Relaxed structures from a DFT study of an O vacancy near the interface of amorphous ZrO2 on amorphous Al2O3

They can include metastable forms and reference structures, such as a clean host or a free molecule. Learned potentials proposed many of the starting structures, and made any amorphous part.

A periodic cell (Al52O157Zr40, charge +2), relaxed in r2SCAN:
249
Lattice="11 0 0 0 11 0 0 0 23.5601" pbc="T T T"
O 0.719 4.493 0.072
Zr 0.001 6.506 0.17
Zr 1.16 9.466 0.246
Zr 4.612 2.236 0.432
O 2.355 0.141 0.459
O 9.618 3.073 0.494
O 3.843 5.356 0.477
O 6.89 7.229 0.47
Zr 8.091 1.82 0.792
Zr 4.406 9.992 1.007
O 9.744 8.011 1.07
Zr 7.882 8.876 1.068
O 7.443 4.957 1.427
O 1.323 7.657 1.439
O 4.293 7.731 1.401
O 8.412 10.934 1.439
O 0.864 1.885 1.58
Zr 5.397 5.742 1.859
O 6.158 9.744 1.904
O 4.295 1.032 2.011
O 4.994 3.651 2.043
O 10.233 5.643 2.025
Zr 0.038 3.719 2.12
O 0.545 9.962 2.197
O 6.914 1.682 2.601
O 3.148 9.808 2.61
Zr 2.004 0.586 2.721
Zr 10.646 8.207 2.902
O 1.693 4.297 2.972
Zr 8.403 5.295 3.141
O 8.476 9.043 3.132
Zr 2.93 7.843 3.162
O 6.766 6.667 3.276
O 3.963 6.113 3.375
Zr 7.317 10.839 3.399
O 9.514 3.504 3.526
Zr 5.107 2.376 3.626
O 1.171 7.029 3.918
O 3.18 1.669 4.076
O 8.912 0.641 4.346
O 7.042 4.106 4.252
O 9.409 6.902 4.254
O 0.89 0.754 4.437
Zr 2.677 4.9 4.557
Zr 7.572 7.919 4.735
O 6.117 9.475 4.709
O 4.427 3.908 4.778
O 10.918 9.062 4.808
O 3.323 8.437 5.031
Zr 8.322 2.574 5.052
O 6.421 1.546 5.164
O 1.621 3.425 5.584
Zr 10.368 10.842 5.555
Zr 0.154 7.192 5.773
Zr 2.219 1.476 5.949
O 8.51 9.331 5.915
O 7.268 6.417 6.033
Zr 5.877 4.797 6.059
O 1.721 5.899 6.134
Zr 4.55 9.575 6.077
O 4.079 0.474 6.192
O 10.01 2.005 6.283
O 10.189 5.571 6.557
O 4.253 5.992 6.558
O 7.796 3.708 6.661
O 1.29 10.873 6.763
O 4.947 3.234 7.21
Zr 0.681 4.197 7.249
O 1.018 8.079 7.393
Zr 5.742 1.359 7.489
O 9.959 10.523 7.62
O 7.781 0.848 7.71
Zr 8.412 5.492 7.704
Zr 2.892 6.879 7.746
O 5.937 10.091 7.658
Zr 8.001 9.668 7.825
O 1.607 2.395 7.89
O 3.705 8.785 7.897
O 6.409 5.272 8.126
O 8.773 7.643 8.119
Zr 9.572 1.672 8.295
O 10.014 3.769 8.454
Zr 0.784 9.87 8.48
O 1.567 5.45 8.564
O 4.013 0.893 8.759
Zr 5.072 4.156 9.096
O 6.154 2.372 9.263
O 0.07 0.798 9.525
O 4.106 6.037 9.471
Zr 4.332 9.996 9.55
O 8.644 5.617 9.705
Zr 2.264 1.758 9.774
O 3.187 3.628 9.832
O 8.595 9.673 9.798
O 2.23 10.424 9.835
Zr 9.461 7.544 10.084
O 5.856 8.495 10.13
O 0.121 8.736 10.064
O 8.941 2.189 10.159
O 2.331 7.444 10.254
Zr 2.107 5.373 10.547
O 5.88 10.973 10.528
O 0.806 3.745 10.662
Zr 9.636 4.068 10.678
O 5.629 4.01 11.118
O 10.704 6.117 11.148
Zr 4.55 7.253 11.1
Zr 5.739 1.866 11.201
Zr 7.265 9.697 11.302
O 3.789 1.528 11.394
Zr 10.158 0.84 11.485
O 3.746 9.119 11.451
Zr 1.603 8.965 11.609
O 1.339 1.442 11.728
O 8.416 7.919 11.705
O 8.12 0.467 12.013
O 8.281 4.45 12.206
O 3.274 5.949 12.21
O 6.2 6.553 12.236
O 10.217 2.702 12.305
Al 6.554 4.812 12.334
O 10.959 10.118 12.307
Al 0.924 3.159 12.373
Al 2.794 1.218 12.878
Al 10.814 6.293 12.929
O 1.179 7.478 13.045
O 6.467 2.19 13.053
O 0.733 4.785 13.213
Al 7.535 7.369 13.202
O 6.913 9.135 13.249
O 2.14 10.472 13.389
O 2.279 2.893 13.528
Al 8.11 1.39 13.611
O 9.135 6.337 13.724
O 4.292 0.63 13.805
Al 2.79 6.602 13.833
O 9.809 0.739 13.88
O 6.646 4.654 14.098
O 3.593 8.204 14.144
Al 0.332 10.692 14.073
Al 8.433 4.582 14.191
Al 3.602 10.024 14.44
Al 5.611 1.548 14.477
O 8.677 2.853 14.516
O 4.397 5.876 14.671
O 7.029 0.504 14.803
Al 1.555 4.089 14.839
O 6.784 7.312 14.948
Al 6.855 9.738 14.915
O 0.869 1.213 15.064
Al 10.249 2.136 15.114
Al 4.927 7.544 15.208
Al 5.41 4.629 15.337
O 1.962 5.838 15.261
O 10.834 9.651 15.406
O 10.858 3.851 15.499
O 5.186 9.505 15.497
O 5.205 2.835 15.615
O 8.241 9.181 15.852
O 8.441 5.226 15.997
O 3.076 10.815 15.95
Al 8.225 7.309 16.107
Al 2.19 1.343 16.222
O 2.401 3.195 16.166
O 9.998 7.085 16.39
O 9.661 1.226 16.521
Al 10.255 5.195 16.626
Al 9.341 10.425 16.555
Al 0.067 8.458 16.684
O 4.32 7.351 16.865
Al 2.263 6.259 17.001
O 5.857 4.905 17.084
Al 4.348 10.301 17.185
O 1.635 7.929 17.337
Al 5.501 2.405 17.37
O 5.302 0.728 17.483
Al 7.643 4.678 17.532
O 7.245 2.859 17.581
O 0.714 5.527 17.571
O 7.373 7.154 17.689
Al 8.518 1.662 17.759
O 10.352 9.679 17.826
O 8.032 10.979 17.822
O 2.438 1.544 17.934
Al 2.506 3.388 17.958
Al 5.626 7.62 17.996
O 9.566 4.378 18.122
O 3.171 5.184 18.093
O 5.531 9.338 18.22
O 2.971 10.075 18.397
O 4.358 3.15 18.579
Al 4.875 4.973 18.623
Al 2.12 8.665 18.87
Al 6.883 10.238 18.891
O 1.138 3.555 19.132
Al 0.122 5.06 19.237
O 9.147 2.039 19.338
O 7.609 5.128 19.29
Al 2.645 0.511 19.436
O 5.327 6.577 19.354
Al 10.665 10.362 19.427
Al 8.021 6.963 19.462
O 0.818 0.622 19.733
O 9.743 6.864 19.679
O 7.64 8.829 19.704
Al 8.792 3.82 19.774
O 0.681 8.987 19.87
O 3.034 7.902 20.148
O 6.681 0.414 20.282
O 1.084 6.223 20.254
Al 0.934 2.3 20.355
O 5.307 4.4 20.404
O 2.691 1.992 20.48
Al 3.925 3.201 20.56
Al 10.996 7.567 20.638
O 9.413 10.747 20.586
Al 8.248 1.259 20.712
O 10.229 4.224 20.732
O 3.722 10.642 20.761
O 7.802 3.012 21.043
Al 2.676 6.303 20.998
Al 5.747 6.043 21.094
O 7.295 6.948 21.23
O 2.958 4.535 21.341
Al 3.959 8.898 21.314
Al 5.255 0.292 21.443
Al 7.218 8.696 21.404
O 5.011 2.207 21.595
O 5.636 9.366 21.699
Al 6.331 3.433 21.804
O 4.372 6.936 21.862
O 0.403 2.386 22.067
Al 9.477 10.604 22.333
O 0.066 8.105 22.361
O 8.437 1.004 22.5
Al 10.316 3.836 22.52
O 6.343 5.041 22.513
O 8.327 9.293 22.641
O 2.013 6.403 22.739
O 9.383 5.512 22.894
O 3.139 8.88 23.009
O 0.034 10.937 23.043
Al 2.491 4.542 23.101
O 5.139 0.346 23.247
Al 1.276 1.516 23.404
O 2.749 2.773 23.424
Al 7.685 5.784 23.353
O 6.534 2.71 23.493
Al 3.534 7.073 23.468

A periodic cell (Al52O157Zr40), relaxed in r2SCAN:
249
Lattice="11 0 0 0 11 0 0 0 23.5601" pbc="T T T"
Al 3.296 7.106 0.004
O 0.731 4.485 0.093
Zr 0.051 6.522 0.13
Zr 1.136 9.415 0.322
Zr 4.617 2.351 0.393
O 2.338 0.091 0.535
O 9.656 3.08 0.477
O 3.727 5.364 0.474
O 7.166 7.245 0.504
Zr 8.147 1.84 0.791
Zr 4.514 9.999 0.946
O 10.175 8.278 1.093
Zr 8.104 8.898 1.089
O 1.728 7.518 1.159
O 4.394 7.766 1.326
O 7.508 4.897 1.443
O 8.567 10.961 1.44
O 0.88 1.881 1.607
O 6.312 9.74 1.734
Zr 5.359 5.72 1.817
O 4.178 1.215 1.918
O 5.063 3.695 1.967
Zr 0.083 3.748 2.147
O 10.286 5.782 2.055
O 0.966 9.741 2.405
O 7.085 1.776 2.628
Zr 2.104 0.574 2.702
O 3.556 9.949 2.755
O 1.678 4.232 3.084
Zr 3.037 7.91 3.106
Zr 10.717 7.952 3.096
O 8.499 8.904 3.143
Zr 8.36 5.201 3.203
O 3.975 6.12 3.318
O 6.698 6.545 3.29
Zr 7.344 10.857 3.344
O 9.532 3.474 3.515
Zr 5.252 2.311 3.575
O 1.376 7.004 3.756
O 3.445 1.232 4.234
O 7.043 3.997 4.293
O 9.371 6.809 4.298
O 1.001 0.888 4.44
O 8.885 0.528 4.612
Zr 2.639 5.09 4.643
O 4.368 3.855 4.696
Zr 7.467 7.836 4.718
O 6.397 9.584 4.812
Zr 4.529 10.384 4.832
O 3.604 8.596 4.887
O 10.86 8.969 4.9
Zr 8.335 2.518 5.171
O 6.396 1.574 5.325
Zr 10.611 10.87 5.497
O 1.813 3.478 5.672
Zr 5.74 4.733 6.013
O 7.22 6.254 5.98
Zr 2.364 1.555 6.109
O 1.341 5.984 6.101
O 8.602 8.705 6.191
O 10.127 2.209 6.291
O 9.919 5.23 6.344
Zr 10.439 7.25 6.257
O 3.967 5.919 6.36
O 4.12 0.547 6.477
O 7.577 3.547 6.769
O 1.379 10.937 6.777
Zr 0.56 4.211 7.124
O 4.779 3.262 7.254
O 0.89 8.101 7.406
Zr 5.787 1.429 7.492
O 10.03 10.544 7.513
O 7.922 0.949 7.585
Zr 2.693 6.921 7.634
Zr 7.951 9.893 7.693
Zr 8.305 5.253 7.757
O 1.426 2.393 7.962
O 9.37 7.12 8.01
O 5.965 10.329 7.985
O 6.255 5.34 8.072
O 3.243 8.808 8.22
Zr 9.761 1.676 8.276
O 9.925 3.824 8.507
O 1.426 5.473 8.53
Zr 0.981 9.827 8.495
O 3.987 1.046 8.982
Zr 4.976 4.207 9.095
O 6.18 2.444 9.277
O 3.949 6.086 9.402
O 8.407 9.376 9.546
Zr 4.311 10.029 9.477
O 0.098 0.712 9.555
O 3.108 3.668 9.802
O 8.434 5.551 9.787
Zr 2.2 1.781 9.854
O 0.057 8.79 10.039
O 2.234 10.496 9.994
O 8.996 2.112 10.117
Zr 9.492 7.441 10.052
O 5.766 8.482 10.133
O 2.149 7.397 10.421
Zr 2.023 5.356 10.505
O 0.742 3.713 10.703
Zr 9.544 4.029 10.691
O 5.741 10.943 10.807
Zr 5.561 1.893 11.143
O 5.517 4.069 11.119
Zr 4.437 7.255 11.073
O 10.636 6.077 11.162
Zr 7.215 9.633 11.232
Zr 10.171 0.806 11.485
O 3.64 1.706 11.518
O 3.686 9.075 11.489
Zr 1.567 8.964 11.633
O 8.416 7.897 11.671
O 1.237 1.437 11.827
O 8.193 0.337 11.966
O 8.204 4.43 12.229
O 3.214 5.897 12.22
O 6.139 6.574 12.231
O 10.111 2.688 12.322
Al 6.481 4.839 12.313
O 10.916 10.078 12.349
Al 0.819 3.168 12.422
Al 2.702 1.241 12.963
O 6.454 2.121 12.956
Al 10.752 6.295 12.951
O 1.109 7.463 13.109
Al 7.501 7.363 13.162
O 6.889 9.115 13.204
O 0.612 4.774 13.264
O 2.097 10.47 13.429
Al 8.098 1.351 13.538
O 2.177 2.913 13.584
O 9.066 6.334 13.727
O 4.229 0.65 13.839
Al 2.73 6.594 13.819
O 9.787 0.724 13.902
O 6.581 4.629 14.081
Al 0.299 10.668 14.087
Al 8.367 4.546 14.164
O 3.539 8.193 14.172
Al 5.604 1.543 14.418
Al 3.568 10.016 14.443
O 8.615 2.818 14.515
O 7.006 0.481 14.749
O 4.356 5.869 14.692
Al 1.5 4.08 14.867
O 6.746 7.313 14.935
Al 6.831 9.715 14.87
O 0.84 1.187 15.096
Al 10.2 2.109 15.118
Al 4.891 7.534 15.205
Al 5.368 4.617 15.332
O 1.934 5.816 15.263
O 10.8 9.629 15.419
O 10.815 3.806 15.529
O 5.167 9.501 15.482
O 5.197 2.816 15.591
O 8.212 9.17 15.831
O 8.41 5.204 15.985
O 3.051 10.793 15.965
Al 8.191 7.296 16.084
Al 2.175 1.326 16.235
O 2.382 3.183 16.181
O 9.967 7.063 16.389
O 9.636 1.2 16.531
Al 9.315 10.401 16.548
Al 10.227 5.176 16.614
Al 0.043 8.433 16.689
O 4.303 7.355 16.875
Al 2.255 6.24 16.992
O 5.84 4.888 17.078
Al 4.347 10.293 17.173
Al 5.491 2.398 17.347
O 1.617 7.907 17.329
O 5.282 0.728 17.485
Al 7.626 4.652 17.516
O 0.708 5.489 17.535
O 7.233 2.841 17.563
O 7.351 7.163 17.682
Al 8.493 1.638 17.761
O 10.324 9.659 17.827
O 8.009 10.957 17.822
O 2.47 1.533 17.94
Al 2.518 3.375 17.961
Al 5.61 7.624 18.003
O 9.57 4.363 18.114
O 3.177 5.173 18.09
O 5.531 9.341 18.219
O 2.974 10.058 18.386
O 4.38 3.155 18.591
Al 4.889 4.979 18.635
Al 2.131 8.644 18.855
Al 6.882 10.221 18.914
O 1.147 3.522 19.125
Al 0.141 5.026 19.203
O 9.131 2.045 19.325
O 7.607 5.117 19.259
Al 2.682 0.486 19.435
O 5.319 6.581 19.367
Al 10.685 10.353 19.412
Al 7.994 6.955 19.462
O 0.849 0.604 19.726
O 9.719 6.866 19.664
O 7.622 8.822 19.736
Al 8.808 3.831 19.764
O 0.693 8.976 19.841
O 1.117 6.238 20.123
O 3.066 7.906 20.124
O 6.697 0.413 20.289
Al 0.976 2.275 20.36
O 5.344 4.418 20.427
O 2.729 1.97 20.472
Al 3.963 3.187 20.534
Al 0.005 7.542 20.588
O 9.439 10.763 20.561
Al 8.262 1.27 20.714
O 10.253 4.236 20.718
O 3.774 10.623 20.742
Al 2.692 6.295 20.936
O 7.834 3.04 21.047
Al 5.704 6.067 21.156
O 7.272 6.929 21.224
O 2.974 4.514 21.27
Al 3.973 8.867 21.346
Al 5.277 0.3 21.451
Al 7.239 8.675 21.453
O 5.052 2.221 21.566
Al 6.363 3.459 21.809
O 5.656 9.361 21.774
O 4.317 6.945 21.905
O 0.415 2.373 22.056
O 0.059 8.063 22.297
Al 9.525 10.619 22.308
O 8.473 1.005 22.482
Al 10.344 3.834 22.515
O 6.323 5.062 22.586
O 1.94 6.325 22.582
O 8.42 9.28 22.616
O 9.424 5.498 22.887
Al 2.465 4.527 23.031
O 3.099 8.919 22.979
O 0.06 10.937 23.066
O 5.146 0.412 23.238
Al 1.27 1.489 23.427
O 2.723 2.753 23.355
Al 7.744 5.727 23.403
O 6.594 2.7 23.461

A periodic cell (Al52O157Zr40, charge +1, net moment 1 μB), relaxed in r2SCAN:
249
Lattice="11 0 0 0 11 0 0 0 23.5601" pbc="T T T"
O 0.72 4.496 0.067
Zr 0.004 6.513 0.165
Zr 1.138 9.458 0.253
O 2.322 0.127 0.449
Zr 4.599 2.248 0.441
O 9.622 3.081 0.492
O 3.845 5.333 0.469
O 6.93 7.232 0.463
Zr 8.091 1.839 0.807
O 9.78 8.057 1.034
Zr 4.395 9.994 1.015
Zr 7.887 8.89 1.072
O 7.437 4.929 1.437
O 1.333 7.647 1.431
O 4.285 7.705 1.416
O 8.382 10.947 1.428
O 0.85 1.889 1.577
Zr 5.375 5.68 1.894
O 6.146 9.723 1.886
O 4.24 1.012 1.964
O 10.237 5.669 2.017
O 4.973 3.621 2.062
Zr 0.059 3.736 2.126
O 0.525 9.956 2.197
O 6.966 1.761 2.624
O 3.122 9.788 2.608
Zr 1.976 0.567 2.715
Zr 10.618 8.198 2.902
O 1.709 4.295 2.987
O 8.458 8.997 3.122
Zr 8.41 5.291 3.151
Zr 2.917 7.825 3.166
O 6.751 6.634 3.287
O 3.959 6.094 3.397
Zr 7.24 10.873 3.399
O 9.546 3.515 3.528
Zr 5.122 2.239 3.635
O 1.144 7.047 3.903
O 3.145 1.624 4.062
O 7.099 4.132 4.291
O 9.414 6.88 4.269
O 8.883 0.648 4.39
O 0.859 0.739 4.434
Zr 2.737 4.843 4.584
Zr 7.552 7.913 4.727
O 4.454 3.833 4.802
O 10.897 9.055 4.812
O 6.09 9.406 4.767
O 3.292 8.431 5.044
Zr 8.35 2.583 5.076
O 6.459 1.628 5.301
Zr 10.339 10.831 5.546
O 1.613 3.403 5.589
Zr 0.149 7.177 5.756
Zr 2.207 1.459 5.937
O 8.499 9.325 5.924
O 7.268 6.413 6.045
Zr 5.897 4.758 6.056
O 1.719 5.881 6.109
Zr 4.53 9.589 6.06
O 4.085 0.508 6.201
O 10.037 2.025 6.307
O 4.241 5.955 6.512
O 10.19 5.564 6.571
O 7.811 3.716 6.705
O 1.304 10.853 6.764
O 4.939 3.246 7.243
Zr 0.676 4.187 7.245
O 1.023 8.062 7.384
Zr 5.769 1.373 7.463
O 9.964 10.513 7.622
O 7.801 0.839 7.736
Zr 8.402 5.507 7.705
Zr 2.902 6.865 7.696
O 5.92 10.114 7.67
Zr 7.991 9.67 7.822
O 1.609 2.388 7.899
O 3.713 8.767 7.89
O 6.4 5.291 8.135
O 8.776 7.65 8.128
Zr 9.587 1.668 8.305
O 10.033 3.767 8.479
O 1.58 5.451 8.549
Zr 0.787 9.852 8.463
O 4.011 0.902 8.774
Zr 5.079 4.162 9.101
O 6.17 2.378 9.266
O 0.073 0.787 9.534
O 4.097 6.047 9.457
Zr 4.339 10.001 9.527
O 8.644 5.621 9.712
Zr 2.282 1.75 9.762
O 3.19 3.631 9.841
O 8.597 9.672 9.802
O 2.234 10.41 9.828
Zr 9.461 7.55 10.086
O 5.864 8.492 10.124
O 0.124 8.732 10.065
O 8.95 2.189 10.171
O 2.33 7.446 10.284
Zr 2.115 5.375 10.531
O 5.879 10.97 10.534
O 0.805 3.763 10.671
Zr 9.643 4.075 10.676
O 5.63 4.014 11.126
Zr 4.545 7.26 11.089
Zr 5.749 1.868 11.191
O 10.701 6.123 11.154
Zr 7.266 9.699 11.299
O 3.801 1.536 11.404
O 3.756 9.127 11.448
Zr 10.165 0.845 11.482
Zr 1.611 8.972 11.598
O 1.347 1.449 11.726
O 8.418 7.923 11.712
O 8.125 0.467 12.015
O 8.283 4.455 12.211
O 3.28 5.945 12.209
O 6.198 6.56 12.237
O 10.223 2.703 12.313
Al 6.556 4.821 12.332
O 10.96 10.121 12.31
Al 0.929 3.166 12.372
Al 2.799 1.225 12.876
Al 10.818 6.299 12.93
O 6.472 2.19 13.053
O 1.182 7.482 13.052
O 0.729 4.788 13.223
Al 7.532 7.375 13.201
O 6.91 9.14 13.25
O 2.142 10.478 13.386
O 2.281 2.899 13.531
Al 8.112 1.393 13.607
O 9.137 6.345 13.729
O 4.289 0.637 13.818
Al 2.788 6.607 13.825
O 9.807 0.738 13.889
O 6.649 4.661 14.097
O 3.593 8.209 14.143
Al 0.334 10.694 14.069
Al 8.436 4.586 14.182
Al 3.6 10.027 14.437
Al 5.614 1.554 14.475
O 8.677 2.857 14.517
O 4.397 5.883 14.673
O 7.031 0.509 14.805
Al 1.555 4.092 14.838
O 6.783 7.316 14.949
Al 6.855 9.745 14.913
O 0.871 1.216 15.061
Al 10.25 2.138 15.111
Al 4.926 7.55 15.206
Al 5.411 4.638 15.332
O 1.965 5.841 15.261
O 10.838 9.655 15.406
O 10.859 3.851 15.503
O 5.187 9.51 15.495
O 5.205 2.847 15.607
O 8.244 9.186 15.846
O 8.442 5.231 15.994
O 3.065 10.805 15.951
Al 8.226 7.312 16.102
Al 2.192 1.342 16.218
O 2.401 3.195 16.165
O 9.998 7.09 16.391
O 9.666 1.231 16.523
Al 9.342 10.431 16.548
Al 10.254 5.197 16.624
Al 0.067 8.463 16.686
O 4.322 7.364 16.865
Al 2.26 6.261 16.999
O 5.858 4.91 17.08
Al 4.349 10.303 17.178
O 1.636 7.932 17.337
Al 5.499 2.414 17.36
O 5.291 0.74 17.452
Al 7.643 4.677 17.525
O 7.244 2.861 17.57
O 0.712 5.531 17.568
O 7.373 7.165 17.684
Al 8.518 1.667 17.756
O 10.348 9.686 17.824
O 8.028 10.986 17.812
O 2.438 1.543 17.931
Al 2.507 3.387 17.956
Al 5.628 7.63 17.996
O 9.566 4.377 18.115
O 3.172 5.185 18.085
O 5.54 9.35 18.218
O 2.977 10.076 18.396
O 4.359 3.154 18.572
Al 4.875 4.979 18.621
Al 2.125 8.667 18.871
Al 6.896 10.239 18.896
O 1.133 3.556 19.125
Al 0.121 5.064 19.235
O 9.145 2.047 19.333
O 7.609 5.132 19.277
O 5.321 6.583 19.348
Al 2.647 0.511 19.436
Al 10.663 10.366 19.428
Al 8.026 6.967 19.454
O 0.821 0.623 19.73
O 9.752 6.857 19.662
O 7.661 8.838 19.699
Al 8.791 3.827 19.771
O 0.68 8.988 19.858
O 1.093 6.225 20.243
O 3.034 7.908 20.152
O 6.679 0.423 20.273
Al 0.935 2.303 20.352
O 5.305 4.408 20.398
O 2.693 1.999 20.468
Al 3.929 3.205 20.558
Al 0.001 7.565 20.627
O 9.411 10.76 20.58
Al 8.245 1.271 20.711
O 10.227 4.231 20.729
O 3.717 10.647 20.762
O 7.794 3.022 21.029
Al 2.681 6.307 21.003
Al 5.752 6.047 21.092
O 7.292 6.954 21.198
O 2.954 4.534 21.333
Al 3.955 8.902 21.325
Al 5.254 0.295 21.444
Al 7.223 8.696 21.399
O 5.013 2.21 21.584
O 5.639 9.368 21.675
Al 6.332 3.433 21.811
O 4.374 6.932 21.864
O 0.396 2.387 22.059
O 0.075 8.096 22.34
Al 9.461 10.619 22.331
O 8.434 1.025 22.492
Al 10.313 3.84 22.523
O 6.359 5.046 22.505
O 8.325 9.302 22.628
O 2.019 6.398 22.736
O 9.382 5.51 22.893
O 3.142 8.873 23.014
O 0.017 10.938 23.04
Al 2.487 4.534 23.094
O 5.126 0.345 23.24
Al 1.256 1.509 23.404
O 2.734 2.764 23.409
Al 7.69 5.764 23.385
O 6.53 2.708 23.49
Al 3.539 7.063 23.478

A periodic cell (Al52O157Zr40, charge +1, net moment 1 μB), relaxed in r2SCAN:
249
Lattice="11 0 0 0 11 0 0 0 23.5601" pbc="T T T"
Al 3.305 7.108 0
O 0.74 4.484 0.105
Zr 0.054 6.529 0.124
Zr 4.642 2.273 0.414
Zr 1.157 9.444 0.355
O 2.375 0.13 0.54
O 9.658 3.074 0.486
O 3.739 5.382 0.494
O 7.151 7.257 0.506
Zr 8.15 1.833 0.806
Zr 4.523 9.957 0.94
O 10.134 8.251 1.095
Zr 8.097 8.896 1.101
O 1.728 7.532 1.184
O 4.424 7.752 1.314
O 7.498 4.933 1.456
O 8.586 10.968 1.49
O 0.913 1.888 1.641
Zr 5.376 5.756 1.808
O 6.319 9.77 1.787
O 4.37 1.115 1.996
O 5.051 3.694 1.976
Zr 0.087 3.748 2.141
O 10.284 5.787 2.063
O 0.892 9.75 2.398
O 7.033 1.707 2.647
O 3.455 9.884 2.641
Zr 2.181 0.582 2.732
O 1.667 4.279 3.082
Zr 3.037 7.92 3.095
Zr 10.747 7.949 3.078
Zr 8.374 5.262 3.211
O 8.501 8.977 3.186
O 3.994 6.149 3.314
O 6.723 6.605 3.31
Zr 7.4 10.828 3.363
O 9.519 3.487 3.505
Zr 5.167 2.453 3.617
O 1.389 6.966 3.744
O 3.309 1.637 4.121
O 7.046 4.038 4.279
O 9.388 6.85 4.307
O 1.009 0.81 4.454
O 8.901 0.53 4.574
Zr 2.609 5.143 4.619
O 4.411 3.999 4.671
O 6.246 9.651 4.692
Zr 7.44 7.888 4.784
O 10.967 8.937 4.902
O 3.472 8.434 5.006
Zr 8.337 2.542 5.1
O 6.386 1.595 5.202
Zr 10.606 10.805 5.494
O 1.831 3.5 5.654
Zr 2.354 1.518 6.003
Zr 5.77 4.798 6.023
O 7.298 6.229 5.99
O 1.365 6.02 6.132
O 8.716 8.809 6.097
Zr 4.655 9.509 6.123
Zr 10.513 7.244 6.234
O 4.133 0.462 6.255
O 10.091 2.196 6.296
O 9.962 5.224 6.327
O 3.993 5.929 6.43
O 7.601 3.513 6.748
O 1.348 10.912 6.791
Zr 0.584 4.176 7.117
O 4.771 3.259 7.191
Zr 5.737 1.446 7.392
O 0.948 8.155 7.46
O 9.95 10.571 7.517
O 7.818 0.888 7.573
Zr 7.899 9.811 7.65
Zr 8.345 5.246 7.722
Zr 2.696 6.908 7.67
O 5.866 10.296 7.813
O 1.483 2.39 7.91
O 3.705 8.753 7.91
O 9.383 7.15 7.962
O 6.289 5.299 8.076
Zr 9.603 1.696 8.254
O 9.921 3.809 8.493
O 1.455 5.423 8.524
Zr 0.733 9.905 8.508
O 3.924 0.971 8.796
Zr 4.981 4.171 9.068
O 6.122 2.403 9.218
O 4.001 6.042 9.428
O 0.012 0.765 9.529
O 8.381 9.338 9.509
Zr 4.293 10.037 9.521
Zr 2.219 1.778 9.755
O 3.12 3.643 9.833
O 8.453 5.557 9.758
O 2.188 10.424 9.844
Zr 9.464 7.417 10.036
O 8.916 2.15 10.134
O 5.778 8.495 10.129
O 0.009 8.777 10.084
O 2.207 7.437 10.23
Zr 2.033 5.372 10.491
O 5.838 10.967 10.585
O 0.74 3.741 10.664
Zr 9.562 4.036 10.681
Zr 5.664 1.884 11.147
O 5.567 4.032 11.097
O 10.653 6.088 11.139
Zr 4.482 7.241 11.052
Zr 7.236 9.63 11.224
O 3.737 1.562 11.412
O 3.678 9.095 11.425
Zr 10.166 0.837 11.488
Zr 1.555 8.953 11.594
O 1.298 1.449 11.735
O 8.421 7.904 11.667
O 8.176 0.351 11.961
O 8.232 4.429 12.218
O 3.216 5.955 12.185
O 6.162 6.56 12.205
O 10.165 2.697 12.309
Al 6.509 4.824 12.305
O 10.945 10.116 12.32
Al 0.876 3.168 12.371
Al 2.757 1.224 12.884
Al 10.773 6.287 12.929
O 6.475 2.13 12.982
O 1.129 7.471 13.043
O 0.676 4.78 13.22
Al 7.513 7.361 13.16
O 6.877 9.118 13.186
O 2.12 10.476 13.386
O 2.232 2.898 13.528
Al 8.106 1.349 13.56
O 9.095 6.329 13.708
O 4.261 0.643 13.808
Al 2.759 6.603 13.812
O 9.802 0.731 13.879
O 6.605 4.643 14.072
O 3.558 8.203 14.146
Al 0.325 10.683 14.076
Al 8.39 4.553 14.168
Al 5.613 1.539 14.438
Al 3.581 10.023 14.426
O 8.637 2.823 14.503
O 4.377 5.88 14.664
O 7.019 0.474 14.754
Al 1.53 4.077 14.836
O 6.769 7.322 14.923
Al 6.843 9.708 14.865
O 0.853 1.201 15.076
Al 10.22 2.12 15.109
O 1.949 5.824 15.243
Al 4.906 7.547 15.197
Al 5.388 4.63 15.325
O 10.825 9.635 15.402
O 10.835 3.825 15.491
O 5.178 9.499 15.47
O 5.206 2.833 15.579
O 8.232 9.173 15.818
O 3.058 10.794 15.943
O 8.426 5.21 15.979
Al 8.21 7.302 16.089
Al 2.189 1.331 16.219
O 2.396 3.187 16.16
O 9.987 7.07 16.38
O 9.642 1.208 16.518
Al 9.328 10.407 16.544
Al 10.244 5.179 16.607
Al 0.061 8.443 16.68
O 4.327 7.359 16.864
Al 2.261 6.238 16.984
O 5.857 4.896 17.071
Al 4.357 10.296 17.162
Al 5.5 2.409 17.337
O 1.632 7.907 17.321
O 5.285 0.739 17.428
Al 7.645 4.651 17.514
O 0.721 5.485 17.53
O 7.243 2.843 17.55
O 7.369 7.168 17.682
Al 8.502 1.639 17.758
O 10.344 9.67 17.818
O 8.025 10.955 17.822
O 2.476 1.537 17.926
Al 2.528 3.378 17.951
Al 5.626 7.63 18.002
O 9.579 4.359 18.106
O 3.192 5.175 18.074
O 5.551 9.351 18.213
O 2.983 10.06 18.374
O 4.392 3.157 18.587
Al 4.902 4.98 18.631
Al 2.142 8.645 18.851
Al 6.911 10.209 18.92
O 1.163 3.526 19.125
Al 0.149 5.027 19.203
O 9.124 2.042 19.329
O 7.617 5.112 19.26
Al 2.685 0.489 19.425
O 5.337 6.583 19.366
Al 10.694 10.358 19.413
Al 8.007 6.946 19.467
O 0.855 0.612 19.725
O 9.733 6.852 19.665
O 7.644 8.812 19.746
Al 8.814 3.825 19.771
O 0.7 8.975 19.836
O 1.125 6.232 20.131
O 3.07 7.9 20.12
O 6.708 0.407 20.288
Al 0.991 2.283 20.368
O 5.35 4.418 20.43
O 2.744 1.969 20.468
Al 3.974 3.188 20.542
Al 0.016 7.543 20.589
O 9.451 10.764 20.574
Al 8.267 1.268 20.728
O 10.264 4.222 20.72
O 3.776 10.617 20.733
Al 2.697 6.289 20.945
O 7.844 3.039 21.07
Al 5.71 6.066 21.158
O 7.287 6.921 21.239
O 2.982 4.508 21.291
Al 3.973 8.865 21.34
Al 5.28 0.29 21.438
Al 7.247 8.67 21.461
O 5.062 2.215 21.576
Al 6.365 3.458 21.823
O 5.66 9.347 21.761
O 4.32 6.941 21.905
O 0.442 2.378 22.074
O 0.056 8.067 22.3
Al 9.54 10.614 22.319
O 8.475 0.997 22.506
Al 10.354 3.831 22.52
O 6.324 5.062 22.596
O 1.946 6.327 22.596
O 8.409 9.293 22.64
O 9.43 5.495 22.894
O 3.106 8.917 22.984
Al 2.487 4.526 23.056
O 0.068 10.942 23.09
O 5.156 0.381 23.223
O 2.762 2.758 23.399
Al 7.746 5.74 23.396
Al 1.29 1.503 23.453
O 6.588 2.7 23.488
